Relaxed structures from a DFT study of Ti on Si's site at the C core of the basal 30° Shockley partial in SiC (P63mc)

They can include metastable forms and reference structures, such as a clean host or a free molecule. Learned potentials proposed many of the starting structures, and made any amorphous part.

The defect in the dipole's cell (C448Si447Ti), relaxed in r2SCAN:
896
Lattice="19.1785 -20.1684 -0.681 18.2296 20.1684 0.7312 0 0 12.3107" pbc="T T T"
Si 20.819 -2.2 0.13
C 15.399 -0.334 0.08
Si 11.852 0.241 0.058
C 17.269 -17.957 0.193
Si 20.832 -17.331 0.197
C 20.898 -5.354 0.241
Si 19.107 -4.73 0.228
C 19.055 -2.835 0.155
C 24.433 -2.8 0.183
Si 15.494 -2.225 0.193
Si 26.209 -2.137 0.195
C 15.552 -15.435 0.286
C 20.885 -15.441 0.25
Si 19.112 -14.809 0.261
C 19.14 -12.914 0.291
C 24.5 -12.925 0.314
Si 15.584 -12.29 0.326
Si 20.924 -12.289 0.292
C 15.593 -10.406 0.326
C 20.932 -10.398 0.302
Si 17.37 -9.774 0.303
Si 22.713 -9.761 0.323
C 17.364 -7.882 0.285
C 22.706 -7.86 0.316
Si 15.585 -7.266 0.3
Si 20.919 -7.244 0.283
C 15.567 -5.383 0.273
Si 13.787 -4.77 0.32
Si 24.474 -4.696 0.277
C 13.751 -2.885 0.29
C 13.805 -12.905 0.366
C 10.256 -10.393 0.43
C 26.287 -10.401 0.383
Si 12.037 -9.778 0.378
Si 28.07 -9.766 0.449
C 12.033 -7.897 0.36
Si 10.252 -7.292 0.425
Si 26.285 -7.21 0.391
C 10.247 -5.422 0.434
C 26.281 -5.298 0.357
Si 10.243 -2.34 0.377
C 28.066 -7.854 0.475
Si 8.475 -4.793 0.506
Si 29.896 -4.698 0.543
C 31.673 -5.35 0.596
C 8.479 -2.916 0.551
C 29.94 -2.801 0.603
Si 8.647 0.241 0.631
C 3.218 -2.845 0.672
Si 4.995 -2.221 0.659
Si 31.754 -2.191 0.69
C 5.065 -0.326 0.761
C 31.88 -0.297 0.837
Si 3.319 0.314 0.784
Si 35.42 0.321 0.839
Si 30.143 0.344 0.91
C 3.422 2.204 0.876
Si 7.045 2.789 0.941
C 8.842 2.114 0.992
C 30.202 2.242 1.026
Si 33.739 2.845 0.962
C 7.087 4.687 0.996
Si 5.301 5.34 0.965
Si 7.11 7.863 1.039
Si 28.48 2.971 1.142
Si 10.696 5.297 1.117
Si 32.017 5.373 1.07
C 10.689 7.213 1.12
C 12.495 4.679 1.246
C 28.49 4.827 1.163
Si 26.71 5.42 1.24
C 26.708 7.296 1.232
Si 12.472 7.855 1.201
Si 28.487 7.903 1.174
C 12.464 9.755 1.212
Si 24.926 10.397 1.231
C 24.928 12.278 1.229
Si 12.472 12.924 1.247
C 24.999 2.252 1.314
Si 12.522 2.779 1.338
C 23.182 4.753 1.32
Si 16.077 5.348 1.319
Si 21.404 5.372 1.339
C 16.052 7.245 1.277
C 21.384 7.264 1.307
Si 17.828 7.876 1.3
Si 23.153 7.896 1.284
C 17.818 9.765 1.291
C 23.149 9.775 1.267
Si 14.248 10.391 1.259
Si 19.596 10.399 1.292
C 14.253 12.292 1.281
C 19.603 12.292 1.301
Si 17.828 12.915 1.309
Si 23.158 12.907 1.274
C 17.853 14.805 1.341
C 23.173 14.79 1.307
Si 16.081 15.439 1.34
Si 21.409 15.431 1.341
Si 25.074 0.353 1.435
C 14.339 2.186 1.411
C 19.707 2.215 1.423
Si 17.918 2.836 1.419
Si 23.224 2.865 1.369
C 17.865 4.725 1.352
C 16.132 17.334 1.401
Si 17.922 17.964 1.42
C 23.344 -0.297 1.523
Si 19.81 0.32 1.529
C 18.002 19.859 1.498
C 18.063 -0.323 1.567
Si 14.453 0.293 1.592
C 19.929 -17.959 1.722
Si 18.165 -17.329 1.74
C 16.399 -2.85 1.73
C 21.732 -2.823 1.692
Si 18.154 -2.212 1.683
Si 23.502 -2.181 1.686
C 12.666 -0.358 1.697
C 18.214 -15.439 1.794
Si 16.445 -14.806 1.825
Si 21.79 -14.814 1.798
C 21.818 -12.915 1.829
Si 18.251 -12.291 1.835
C 18.26 -10.403 1.84
Si 20.039 -9.768 1.838
C 14.696 -7.885 1.848
C 20.032 -7.872 1.824
Si 18.249 -7.255 1.816
C 18.228 -5.367 1.78
C 23.583 -5.334 1.818
Si 16.444 -4.743 1.793
Si 21.783 -4.718 1.773
C 27.208 -2.72 1.815
Si 12.832 -2.243 1.814
C 16.47 -12.914 1.856
Si 12.924 -12.277 1.915
Si 23.605 -12.292 1.85
C 12.928 -10.4 1.909
C 23.609 -10.395 1.868
Si 14.703 -9.775 1.868
Si 25.393 -9.758 1.912
C 25.388 -7.846 1.919
Si 12.914 -7.273 1.888
Si 23.598 -7.229 1.86
C 12.896 -5.39 1.874
Si 27.192 -4.653 1.902
Si 9.364 -9.778 1.979
C 9.361 -7.902 1.969
Si 7.588 -7.28 2.029
Si 28.965 -7.222 2.032
Si 11.116 -4.769 1.957
C 11.072 -2.847 1.974
C 7.596 -5.405 2.055
C 28.976 -5.317 2.05
Si 5.837 -4.752 2.112
Si 7.659 -2.262 2.132
Si 29.052 -2.159 2.144
Si 32.582 -4.722 2.159
C 5.872 -2.858 2.173
C 32.633 -2.825 2.228
Si 2.346 -2.208 2.221
C 7.808 -0.369 2.221
Si 34.432 -2.201 2.268
C 2.416 -0.313 2.3
Si 0.665 0.319 2.32
Si 6.015 0.288 2.291
Si 27.636 0.55 2.347
C 34.521 -0.306 2.367
Si 32.762 0.329 2.403
C 6.121 2.176 2.448
Si 4.34 2.822 2.432
C 29.275 -0.293 2.455
C 32.845 2.219 2.496
C 4.392 4.715 2.488
Si 9.778 2.728 2.617
Si 31.092 2.861 2.567
C 9.79 4.647 2.622
C 31.125 4.749 2.615
Si 7.999 5.311 2.558
C 8.007 7.224 2.583
Si 9.792 7.852 2.649
C 27.62 2.369 2.705
Si 29.37 5.417 2.695
C 29.376 7.295 2.705
C 9.786 9.757 2.677
Si 11.569 10.395 2.742
Si 25.852 2.917 2.824
C 25.827 4.79 2.797
Si 13.395 5.329 2.788
Si 24.054 5.396 2.843
C 13.374 7.231 2.753
C 18.721 7.255 2.846
C 24.042 7.281 2.82
Si 15.154 7.866 2.804
Si 20.493 7.884 2.844
Si 25.817 7.902 2.778
C 15.144 9.759 2.803
C 20.486 9.77 2.829
C 25.814 9.775 2.761
Si 16.925 10.394 2.827
Si 22.262 10.402 2.811
C 11.569 12.302 2.77
C 16.932 12.291 2.843
C 22.267 12.29 2.815
Si 15.153 12.916 2.83
Si 20.495 12.914 2.842
C 11.605 2.134 2.882
C 22.357 2.23 2.927
Si 15.24 2.823 2.938
Si 20.578 2.847 2.947
C 15.191 4.713 2.858
C 20.527 4.736 2.889
Si 18.746 5.361 2.884
C 15.178 14.808 2.863
C 20.516 14.801 2.874
Si 18.749 15.436 2.89
C 18.794 17.33 2.949
C 26.055 -0.247 2.988
Si 22.449 0.335 3.042
C 17.039 2.205 2.967
C 15.411 -0.338 3.12
C 20.704 -0.312 3.087
Si 17.155 0.309 3.08
C 19.054 -2.835 3.235
Si 20.818 -2.199 3.21
C 17.269 -17.957 3.27
Si 20.834 -17.332 3.273
C 20.886 -15.442 3.327
Si 19.112 -14.809 3.338
C 15.566 -5.38 3.347
C 20.898 -5.354 3.32
Si 19.107 -4.73 3.307
C 13.749 -2.873 3.336
C 24.449 -2.787 3.259
Si 15.497 -2.226 3.256
Si 26.237 -2.117 3.279
Si 11.793 0.252 3.285
C 15.552 -15.435 3.363
C 13.806 -12.905 3.443
C 19.14 -12.914 3.369
C 24.498 -12.922 3.391
Si 15.585 -12.29 3.402
Si 20.924 -12.289 3.369
C 15.593 -10.406 3.401
C 20.932 -10.398 3.38
Si 17.37 -9.774 3.38
Si 22.713 -9.763 3.4
C 12.033 -7.897 3.438
C 17.363 -7.881 3.361
C 22.706 -7.862 3.394
Si 15.584 -7.264 3.377
Si 20.919 -7.245 3.361
C 26.283 -5.298 3.433
Si 13.786 -4.763 3.388
Si 24.48 -4.689 3.354
C 10.256 -10.392 3.509
C 26.287 -10.401 3.46
Si 12.036 -9.778 3.455
Si 28.07 -9.765 3.525
Si 10.253 -7.291 3.493
Si 26.285 -7.21 3.467
C 10.248 -5.42 3.504
C 28.067 -7.853 3.552
Si 8.476 -4.793 3.594
Si 29.894 -4.699 3.625
Si 10.231 -2.32 3.613
C 31.673 -5.35 3.674
C 8.475 -2.919 3.658
C 3.219 -2.844 3.743
C 29.936 -2.803 3.693
Si 4.997 -2.221 3.729
Si 31.749 -2.187 3.775
C 5.078 -0.326 3.805
Si 3.325 0.313 3.842
C 31.86 -0.293 3.934
Si 8.591 0.263 3.854
Si 35.422 0.321 3.918
Si 30.102 0.352 4.006
C 3.425 2.203 3.951
Si 7.034 2.805 4.024
Si 33.739 2.846 4.039
Si 5.298 5.345 4.043
C 8.811 2.14 4.085
C 30.205 2.24 4.11
C 7.08 4.697 4.074
Si 32.018 5.374 4.148
Si 7.11 7.863 4.117
C 10.219 -0.506 4.16
Si 28.474 2.927 4.229
C 28.486 4.802 4.245
Si 10.699 5.3 4.191
C 10.69 7.215 4.196
C 12.503 4.692 4.317
Si 26.712 5.414 4.319
C 26.709 7.293 4.31
Si 12.473 7.856 4.276
Si 28.486 7.905 4.252
C 12.464 9.756 4.289
C 23.149 9.776 4.345
Si 14.249 10.391 4.336
Si 24.926 10.398 4.308
C 24.928 12.28 4.306
Si 12.472 12.924 4.324
Si 23.158 12.908 4.35
C 24.998 2.261 4.388
Si 12.54 2.8 4.408
Si 23.224 2.866 4.444
C 17.865 4.725 4.429
C 23.182 4.753 4.397
Si 16.077 5.349 4.396
Si 21.404 5.373 4.416
C 16.052 7.246 4.355
C 21.383 7.265 4.385
Si 17.828 7.876 4.378
Si 23.153 7.896 4.361
C 17.818 9.765 4.368
Si 19.596 10.399 4.37
C 14.253 12.292 4.358
C 19.603 12.292 4.38
Si 17.828 12.915 4.387
C 17.853 14.805 4.419
C 23.174 14.791 4.38
Si 16.081 15.438 4.417
Si 21.409 15.431 4.417
Si 25.114 0.37 4.496
C 14.36 2.192 4.482
C 19.706 2.215 4.501
Si 17.917 2.835 4.497
C 16.133 17.334 4.479
Si 17.922 17.964 4.498
C 18.052 -0.321 4.645
C 23.364 -0.288 4.584
Si 14.545 0.296 4.648
Si 19.803 0.32 4.607
C 18.002 19.859 4.578
C 12.854 -0.368 4.724
C 19.932 -17.96 4.8
Si 18.166 -17.33 4.818
C 16.39 -2.846 4.807
C 21.736 -2.82 4.767
Si 18.149 -2.21 4.76
Si 23.507 -2.173 4.759
C 18.215 -15.44 4.872
Si 16.445 -14.806 4.903
Si 21.787 -14.81 4.876
C 16.47 -12.913 4.934
C 21.816 -12.913 4.906
Si 18.251 -12.29 4.913
Si 23.604 -12.292 4.928
C 18.259 -10.403 4.918
C 23.609 -10.395 4.946
Si 14.707 -9.779 4.946
Si 20.038 -9.768 4.916
C 14.706 -7.896 4.926
C 20.03 -7.872 4.902
Si 18.247 -7.254 4.894
Si 23.598 -7.229 4.936
C 12.929 -5.423 4.948
C 18.225 -5.366 4.857
C 23.584 -5.334 4.892
Si 16.44 -4.741 4.87
Si 21.785 -4.716 4.85
C 27.198 -2.73 4.896
Si 12.88 -2.263 4.882
Si 12.924 -12.276 4.992
C 12.929 -10.398 4.987
Si 25.393 -9.757 4.989
C 9.365 -7.891 5.048
C 25.388 -7.845 4.996
Si 12.93 -7.29 4.964
Si 11.156 -4.838 5.028
Si 27.189 -4.657 4.981
C 11.171 -3.007 5.036
Si 9.365 -9.772 5.057
Si 7.588 -7.279 5.107
Si 28.965 -7.224 5.11
C 7.59 -5.406 5.134
C 28.974 -5.32 5.129
Si 5.829 -4.756 5.19
Si 32.583 -4.723 5.236
Si 7.603 -2.251 5.211
Si 29.023 -2.147 5.223
C 5.844 -2.869 5.252
C 32.637 -2.828 5.304
Si 2.354 -2.208 5.299
Si 34.434 -2.201 5.344
C 7.617 -0.356 5.311
C 2.437 -0.313 5.377
C 34.527 -0.306 5.442
Si 0.674 0.318 5.397
Si 5.929 0.305 5.378
C 29.162 -0.262 5.516
Si 32.774 0.331 5.472
C 6.099 2.191 5.527
Si 4.331 2.833 5.512
C 32.848 2.22 5.574
Si 31.096 2.863 5.641
C 4.386 4.722 5.566
Si 8.001 5.314 5.634
Si 9.801 2.744 5.68
C 9.796 4.657 5.697
C 31.126 4.751 5.692
C 8.007 7.226 5.661
Si 9.792 7.854 5.726
C 27.591 2.372 5.778
Si 29.371 5.42 5.764
C 13.375 7.238 5.829
C 29.377 7.296 5.779
C 9.786 9.759 5.754
C 25.816 9.778 5.839
Si 11.569 10.395 5.82
C 11.569 12.302 5.848
C 10.252 -0.509 5.906
C 11.642 2.159 5.934
Si 25.837 2.928 5.898
C 15.191 4.717 5.937
C 25.821 4.797 5.877
Si 13.396 5.338 5.865
Si 24.051 5.4 5.921
C 18.721 7.255 5.924
C 24.041 7.284 5.898
Si 15.155 7.869 5.882
Si 20.493 7.884 5.922
Si 25.817 7.903 5.855
C 15.144 9.761 5.881
C 20.486 9.77 5.907
Si 16.926 10.395 5.905
Si 22.262 10.402 5.889
C 16.932 12.291 5.92
C 22.268 12.291 5.893
Si 15.153 12.916 5.908
Si 20.496 12.915 5.919
C 15.179 14.807 5.94
C 25.948 -0.285 6.045
C 17.039 2.207 6.048
C 22.361 2.23 6.004
Si 15.239 2.827 6.018
Si 20.579 2.847 6.025
C 20.528 4.736 5.967
Si 18.746 5.361 5.962
C 20.518 14.803 5.952
Si 18.75 15.437 5.968
C 18.798 17.331 6.027
Si 22.459 0.335 6.111
Si 27.59 0.554 6.141
C 15.42 -0.331 6.219
C 20.71 -0.311 6.162
Si 11.89 0.268 6.175
Si 17.159 0.312 6.173
C 17.269 -17.957 6.348
C 19.055 -2.834 6.311
C 24.433 -2.799 6.338
Si 15.5 -2.221 6.342
Si 20.82 -2.199 6.286
Si 20.834 -17.332 6.352
C 15.552 -15.435 6.442
C 20.886 -15.442 6.405
Si 19.112 -14.809 6.416
C 19.14 -12.914 6.447
Si 20.924 -12.289 6.447
C 17.363 -7.881 6.44
Si 20.919 -7.244 6.438
C 15.566 -5.38 6.427
C 20.898 -5.353 6.396
Si 19.107 -4.729 6.383
Si 24.474 -4.695 6.432
C 13.754 -2.875 6.426
Si 26.209 -2.137 6.351
C 13.805 -12.905 6.521
C 24.499 -12.924 6.469
Si 15.584 -12.289 6.481
C 15.593 -10.405 6.482
C 20.932 -10.398 6.458
C 26.287 -10.399 6.537
Si 12.036 -9.776 6.534
Si 17.37 -9.774 6.458
Si 22.714 -9.761 6.478
C 12.033 -7.894 6.515
C 22.707 -7.86 6.472
Si 15.584 -7.264 6.455
Si 26.285 -7.21 6.546
C 26.281 -5.298 6.513
Si 13.787 -4.762 6.467
Si 10.253 -2.31 6.505
C 10.257 -10.392 6.586
Si 28.07 -9.765 6.603
C 28.067 -7.853 6.631
Si 10.254 -7.285 6.58
C 10.251 -5.41 6.588
Si 8.48 -4.784 6.66
Si 29.895 -4.698 6.698
C 8.49 -2.904 6.702
C 31.673 -5.349 6.751
C 3.22 -2.844 6.827
C 29.94 -2.801 6.759
Si 4.999 -2.221 6.814
Si 31.754 -2.191 6.845
Si 8.672 0.254 6.758
C 5.077 -0.326 6.915
Si 3.326 0.313 6.939
C 31.88 -0.297 6.993
Si 35.42 0.321 6.995
C 3.424 2.203 7.031
Si 30.142 0.344 7.066
C 8.846 2.124 7.141
Si 7.047 2.793 7.093
Si 33.739 2.845 7.118
C 7.086 4.69 7.15
Si 5.3 5.341 7.119
C 30.202 2.242 7.181
Si 32.017 5.374 7.226
Si 7.109 7.866 7.194
Si 28.48 2.971 7.297
C 28.49 4.827 7.319
Si 10.696 5.308 7.27
C 10.688 7.22 7.275
Si 28.487 7.903 7.329
C 12.501 4.707 7.391
Si 26.71 5.42 7.396
C 16.051 7.247 7.433
C 26.708 7.297 7.388
Si 12.472 7.857 7.355
Si 23.153 7.896 7.439
C 12.464 9.757 7.368
C 17.818 9.766 7.446
C 23.149 9.776 7.423
Si 14.249 10.392 7.414
Si 19.596 10.399 7.448
Si 24.926 10.398 7.386
C 14.253 12.292 7.436
C 24.928 12.279 7.383
Si 12.473 12.924 7.402
Si 23.158 12.908 7.429
C 24.998 2.252 7.469
Si 12.524 2.814 7.478
Si 23.223 2.865 7.525
C 17.865 4.726 7.508
C 23.182 4.753 7.476
Si 16.076 5.35 7.475
Si 21.404 5.372 7.495
C 21.383 7.264 7.463
Si 17.828 7.876 7.456
C 19.603 12.292 7.457
Si 17.828 12.915 7.464
C 17.853 14.805 7.497
C 23.174 14.792 7.462
Si 16.081 15.439 7.495
Si 21.41 15.431 7.497
Si 25.074 0.353 7.59
C 14.342 2.197 7.561
C 19.707 2.216 7.579
Si 17.918 2.837 7.575
C 16.132 17.334 7.557
Si 17.922 17.964 7.575
C 12.736 -0.371 7.747
C 18.062 -0.322 7.724
C 23.344 -0.297 7.679
Si 14.475 0.3 7.722
Si 19.809 0.32 7.686
C 18.002 19.859 7.654
C 21.731 -2.822 7.848
Si 18.153 -2.21 7.838
Si 23.502 -2.181 7.842
C 19.93 -17.959 7.877
Si 18.166 -17.329 7.896
C 18.214 -15.44 7.95
C 18.227 -5.366 7.935
Si 16.444 -4.741 7.947
Si 21.783 -4.718 7.929
C 16.397 -2.848 7.885
Si 16.446 -14.806 7.98
Si 21.791 -14.814 7.953
C 16.471 -12.914 8.011
C 21.818 -12.915 7.984
Si 18.251 -12.291 7.99
Si 23.605 -12.291 8.005
C 18.26 -10.403 7.995
C 23.609 -10.394 8.023
Si 14.702 -9.773 8.023
Si 20.039 -9.768 7.993
C 14.694 -7.882 8.003
C 20.031 -7.872 7.979
Si 12.913 -7.267 8.042
Si 18.249 -7.254 7.971
Si 23.598 -7.229 8.015
C 12.894 -5.379 8.025
C 23.582 -5.334 7.973
C 27.207 -2.72 7.97
Si 12.844 -2.231 7.955
Si 12.924 -12.276 8.071
C 12.928 -10.399 8.064
Si 9.364 -9.776 8.133
Si 25.393 -9.757 8.068
C 9.362 -7.899 8.123
C 25.388 -7.846 8.074
Si 11.115 -4.752 8.112
Si 27.191 -4.653 8.058
C 11.07 -2.808 8.128
Si 7.588 -7.278 8.182
Si 28.966 -7.222 8.188
C 7.597 -5.403 8.207
C 28.976 -5.317 8.205
Si 5.839 -4.75 8.267
Si 32.582 -4.722 8.315
C 5.878 -2.855 8.327
Si 7.669 -2.26 8.285
Si 29.052 -2.159 8.299
C 32.632 -2.825 8.383
Si 2.348 -2.208 8.376
Si 34.432 -2.201 8.423
C 7.842 -0.366 8.371
Si 6.03 0.289 8.444
C 2.419 -0.313 8.454
C 34.521 -0.306 8.523
Si 0.666 0.319 8.475
Si 27.636 0.55 8.502
C 29.274 -0.293 8.61
Si 32.762 0.329 8.558
C 6.125 2.177 8.602
Si 4.342 2.821 8.587
C 4.393 4.715 8.643
C 32.845 2.219 8.652
Si 31.092 2.861 8.722
Si 7.991 5.323 8.713
C 8.002 7.232 8.738
Si 9.768 2.759 8.763
C 9.776 4.671 8.775
C 31.125 4.75 8.77
Si 9.79 7.855 8.805
C 9.786 9.759 8.832
C 27.62 2.369 8.86
Si 13.394 5.335 8.942
Si 29.37 5.418 8.85
C 13.374 7.236 8.91
C 29.376 7.295 8.86
Si 25.817 7.903 8.933
C 25.815 9.776 8.916
Si 11.569 10.395 8.898
C 11.569 12.302 8.926
C 11.59 2.243 8.998
Si 25.852 2.918 8.979
C 15.189 4.714 9.015
C 20.527 4.736 9.045
C 25.827 4.791 8.953
Si 18.745 5.361 9.04
Si 24.054 5.396 8.999
C 18.72 7.255 9.002
C 24.043 7.281 8.976
Si 15.154 7.868 8.961
Si 20.493 7.884 8.999
C 15.144 9.761 8.959
C 20.486 9.77 8.985
Si 16.925 10.395 8.983
Si 22.262 10.402 8.966
C 16.932 12.292 8.998
C 22.267 12.29 8.97
Si 15.153 12.916 8.985
Si 20.495 12.915 8.997
C 15.178 14.808 9.018
C 20.517 14.802 9.029
Si 18.749 15.436 9.046
C 26.055 -0.247 9.144
C 17.037 2.205 9.123
C 22.357 2.23 9.083
Si 15.237 2.822 9.092
Si 20.577 2.847 9.104
C 18.795 17.33 9.104
C 20.701 -0.312 9.244
Si 17.151 0.309 9.239
Si 22.447 0.335 9.199
C 15.404 -0.336 9.276
C 17.269 -17.957 9.425
Si 20.835 -17.332 9.428
C 19.052 -2.835 9.392
C 24.449 -2.787 9.415
Si 15.493 -2.225 9.412
Si 20.816 -2.199 9.366
Si 26.237 -2.117 9.434
Ti 11.736 0.249 9.423
C 15.552 -15.435 9.519
C 20.886 -15.442 9.483
Si 19.112 -14.809 9.493
C 19.14 -12.914 9.524
C 24.497 -12.921 9.547
Si 20.924 -12.289 9.524
C 20.932 -10.398 9.535
Si 17.37 -9.773 9.535
C 17.363 -7.881 9.516
C 22.706 -7.862 9.55
Si 15.584 -7.264 9.532
Si 20.919 -7.244 9.517
C 15.565 -5.38 9.502
C 20.897 -5.354 9.475
Si 13.786 -4.762 9.542
Si 19.106 -4.73 9.462
Si 24.48 -4.689 9.509
C 13.745 -2.873 9.491
C 13.806 -12.905 9.598
Si 15.585 -12.289 9.557
C 15.593 -10.405 9.556
C 26.287 -10.399 9.616
Si 12.037 -9.776 9.609
Si 22.713 -9.762 9.556
C 12.033 -7.895 9.592
Si 10.253 -7.289 9.646
Si 26.285 -7.21 9.623
C 26.283 -5.298 9.589
C 10.256 -10.391 9.663
Si 28.07 -9.765 9.682
C 28.067 -7.853 9.708
C 10.248 -5.416 9.657
Si 8.473 -4.797 9.748
C 31.673 -5.35 9.83
Si 29.894 -4.699 9.781
C 8.467 -2.928 9.814
C 29.936 -2.803 9.849
Si 10.22 -2.328 9.8
C 3.22 -2.844 9.898
Si 5 -2.221 9.883
Si 31.749 -2.187 9.93
C 5.083 -0.325 9.956
Si 3.328 0.313 9.994
Si 8.588 0.266 10.03
C 31.86 -0.293 10.089
Si 35.422 0.321 10.072
C 3.426 2.203 10.106
Si 30.102 0.352 10.161
C 8.81 2.147 10.238
Si 7.031 2.808 10.18
Si 33.739 2.846 10.194
C 7.078 4.701 10.23
Si 5.296 5.346 10.199
C 30.205 2.24 10.265
Si 10.693 5.304 10.346
Si 32.018 5.374 10.303
Si 7.108 7.865 10.273
Si 28.474 2.927 10.384
C 28.486 4.802 10.4
C 10.688 7.217 10.352
Si 12.472 7.855 10.434
Si 28.487 7.905 10.407
C 12.464 9.756 10.446
C 10.162 -0.557 10.472
C 24.998 2.261 10.543
C 12.5 4.699 10.477
Si 26.712 5.414 10.474
C 16.051 7.245 10.512
C 21.383 7.265 10.54
C 26.709 7.294 10.465
Si 17.827 7.876 10.534
Si 23.153 7.896 10.516
C 17.817 9.765 10.524
C 23.149 9.776 10.5
Si 14.248 10.391 10.492
Si 19.596 10.399 10.525
Si 24.926 10.399 10.462
C 14.253 12.292 10.514
C 19.603 12.292 10.535
C 24.929 12.28 10.459
Si 12.472 12.924 10.48
Si 17.828 12.915 10.542
Si 23.158 12.909 10.504
C 23.174 14.792 10.535
C 14.348 2.185 10.635
Si 12.533 2.809 10.563
Si 23.224 2.866 10.599
C 17.863 4.724 10.586
C 23.182 4.754 10.552
Si 16.074 5.348 10.553
Si 21.404 5.373 10.572
C 17.853 14.805 10.575
Si 16.082 15.438 10.573
Si 21.41 15.432 10.572
C 16.133 17.334 10.634
C 23.364 -0.289 10.739
Si 25.114 0.37 10.651
C 19.703 2.215 10.657
Si 17.914 2.834 10.654
Si 17.922 17.964 10.653
C 18.003 19.859 10.732
C 18.043 -0.322 10.805
Si 14.527 0.286 10.808
Si 19.798 0.319 10.765
C 21.736 -2.82 10.922
Si 18.145 -2.211 10.917
Si 23.507 -2.174 10.914
C 19.932 -17.96 10.955
Si 18.166 -17.33 10.973
C 18.215 -15.44 11.027
Si 21.787 -14.81 11.032
Si 18.247 -7.254 11.049
C 18.224 -5.366 11.013
C 23.584 -5.334 11.047
Si 16.438 -4.741 11.026
Si 21.785 -4.716 11.005
C 16.385 -2.846 10.965
C 12.858 -0.426 10.964
Si 16.445 -14.806 11.058
C 16.47 -12.913 11.089
C 21.816 -12.913 11.062
Si 12.924 -12.276 11.147
Si 18.251 -12.291 11.068
Si 23.604 -12.292 11.084
C 12.929 -10.399 11.141
C 18.259 -10.403 11.073
C 23.609 -10.395 11.102
Si 14.708 -9.78 11.101
Si 20.038 -9.768 11.071
Si 25.393 -9.757 11.146
C 14.707 -7.897 11.081
C 20.03 -7.872 11.057
Si 12.931 -7.291 11.119
Si 23.598 -7.229 11.091
C 12.93 -5.425 11.105
Si 27.189 -4.657 11.136
C 27.199 -2.731 11.051
Si 12.878 -2.293 11.056
Si 9.365 -9.773 11.211
C 9.365 -7.893 11.201
C 25.388 -7.845 11.152
Si 11.153 -4.849 11.189
C 11.167 -3.023 11.209
Si 7.587 -7.282 11.262
Si 28.965 -7.224 11.266
C 7.588 -5.41 11.289
C 28.974 -5.32 11.284
Si 5.827 -4.757 11.346
Si 32.583 -4.723 11.392
C 5.841 -2.87 11.408
Si 7.599 -2.251 11.369
Si 29.023 -2.147 11.378
C 32.637 -2.828 11.459
Si 2.354 -2.208 11.454
Si 34.434 -2.201 11.499
C 7.599 -0.354 11.481
C 2.437 -0.313 11.53
Si 5.918 0.307 11.538
C 34.527 -0.306 11.597
Si 0.674 0.318 11.551
Si 32.774 0.331 11.627
C 29.162 -0.262 11.671
C 6.096 2.192 11.683
C 32.848 2.22 11.729
Si 4.329 2.834 11.668
C 4.385 4.723 11.722
Si 9.792 2.739 11.84
Si 31.096 2.863 11.796
C 31.126 4.751 11.847
Si 7.999 5.313 11.79
C 8.006 7.225 11.816
C 27.591 2.372 11.933
C 9.794 4.653 11.854
Si 29.371 5.42 11.919
C 29.377 7.296 11.934
Si 9.791 7.852 11.883
C 9.786 9.758 11.91
C 25.821 4.797 12.032
Si 13.392 5.329 12.028
C 13.373 7.231 11.989
Si 15.153 7.866 12.039
Si 25.817 7.903 12.01
C 15.143 9.759 12.037
C 25.816 9.778 11.994
Si 11.569 10.394 11.976
Si 22.262 10.402 12.044
C 11.569 12.302 12.004
C 22.268 12.291 12.047
C 10.214 -0.538 12.135
C 11.63 2.14 12.088
Si 25.837 2.928 12.054
C 15.187 4.71 12.094
C 20.528 4.735 12.122
Si 18.746 5.36 12.117
Si 24.051 5.4 12.076
C 18.721 7.255 12.079
C 24.041 7.284 12.053
Si 20.494 7.884 12.077
C 20.486 9.77 12.062
Si 16.925 10.394 12.06
C 16.932 12.291 12.075
Si 15.153 12.915 12.063
Si 20.496 12.915 12.074
C 15.179 14.807 12.095
C 20.518 14.802 12.107
Si 18.75 15.437 12.123
C 25.949 -0.285 12.2
C 17.033 2.204 12.204
C 22.36 2.23 12.159
Si 15.232 2.818 12.175
Si 20.579 2.847 12.18
C 18.798 17.331 12.181
C 20.71 -0.312 12.316
Si 17.147 0.309 12.335
Si 22.459 0.335 12.266
Si 27.59 0.554 12.296
